Relaxed crystal structures

SnGe4Si3 (P-43m), relaxed in r2SCAN+rVV10:
{"group": "P-43m", "cell": {"a": 5.67}, "sites": [["Sn", "1a", 0, 0, 0], ["Si", "3c", 0, 0.5, 0.5], ["Ge", "4e", 0.2614, 0.2614, 0.2614]]}

SnGe4Si3 (P63mc), relaxed in r2SCAN+rVV10:
{"group": "P6_3mc", "cell": {"a": 7.979, "c": 6.598}, "sites": [["Sn", "2b", "1/3", "2/3", 0], ["Si", "6c", 0.8361, 0.1639, -0.0019], ["Ge", "2b", "1/3", "2/3", 0.3971], ["Ge", "6c", 0.8421, 0.1579, 0.3637]]}

SnGe4Si3 (Amm2), relaxed in r2SCAN+rVV10:
{"group": "Amm2", "cell": {"a": 4.005, "b": 8.027, "c": 11.364}, "sites": [["Sn", "2a", 0, 0, 0], ["Si", "2a", 0, 0, 0.4992], ["Si", "4e", 0.5, 0.2494, 0.2504], ["Ge", "2b", 0.5, 0, 0.1383], ["Ge", "2b", 0.5, 0, 0.6245], ["Ge", "4d", 0, 0.262, 0.8693]]}

SnSi7 (Cmcm), relaxed in r2SCAN+rVV10:
{"group": "Cmcm", "cell": {"a": 15.772, "b": 11.176, "c": 3.892}, "sites": [["Sn", "4c", 0, 0.0856, 0.25], ["Si", "4c", 0, 0.5614, 0.25], ["Si", "8g", 0.1368, 0.2053, 0.25], ["Si", "8g", 0.2461, 0.0603, 0.25], ["Si", "8g", 0.3713, 0.1749, 0.25]]}

SnGeSi8 (Cm), relaxed in r2SCAN:
{"group": "Cm", "cell": {"a": 13.055, "b": 3.931, "c": 9.655, "beta": 119.38}, "sites": [["Sn", "2a", 0.0586, 0, 0.0879], ["Ge", "2a", 0.4412, 0, 0.9087], ["Si", "2a", 0.249, 0, 0.8795], ["Si", "2a", 0.4507, 0, 0.6682], ["Si", "2a", 0.86, 0, 0.2862], ["Si", "2a", 0.659, 0, 0.4953], ["Si", "2a", 0.6519, 0, 0.7362], ["Si", "2a", 0.8519, 0, 0.5264], ["Si", "2a", 0.271, 0, 0.137], ["Si", "2a", 0.0599, 0, 0.3559]]}

SnGe2Si2 (C2/m), relaxed in r2SCAN+rVV10:
{"group": "C2/m", "cell": {"a": 13.385, "b": 4.039, "c": 9.928, "beta": 119.29}, "sites": [["Sn", "4i", 0.8113, 0, 0.0976], ["Ge", "4i", 0.9827, 0, 0.8662], ["Ge", "4i", 0.1931, 0, 0.6425], ["Si", "4i", 0.6057, 0, 0.2791], ["Si", "4i", 0.4077, 0, 0.4917]]}

SnGe2Si2 (I-4), relaxed in r2SCAN+rVV10:
{"group": "I-4", "cell": {"a": 9.05, "c": 5.742}, "sites": [["Sn", "2a", 0, 0, 0], ["Sn", "2c", 0, 0.5, 0.25], ["Ge", "8g", 0.2077, 0.1063, 0.2724], ["Si", "8g", 0.3947, 0.2043, 0.018]]}

SnGe2Si2 (C2), relaxed in r2SCAN+rVV10:
{"group": "I2", "cell": {"a": 9.071, "b": 5.732, "c": 9.024, "beta": 89.84}, "sites": [["Si", "2a", 0, 0, 0], ["Si", "2b", 0, 0.7045, 0.5], ["Sn", "4c", 0.1977, -0.007, 0.406], ["Si", "4c", 0.3959, 0.0009, 0.7986], ["Ge", "4c", 0.0813, 0.2485, 0.1962], ["Ge", "4c", 0.1932, 0.7679, 0.8882]]}
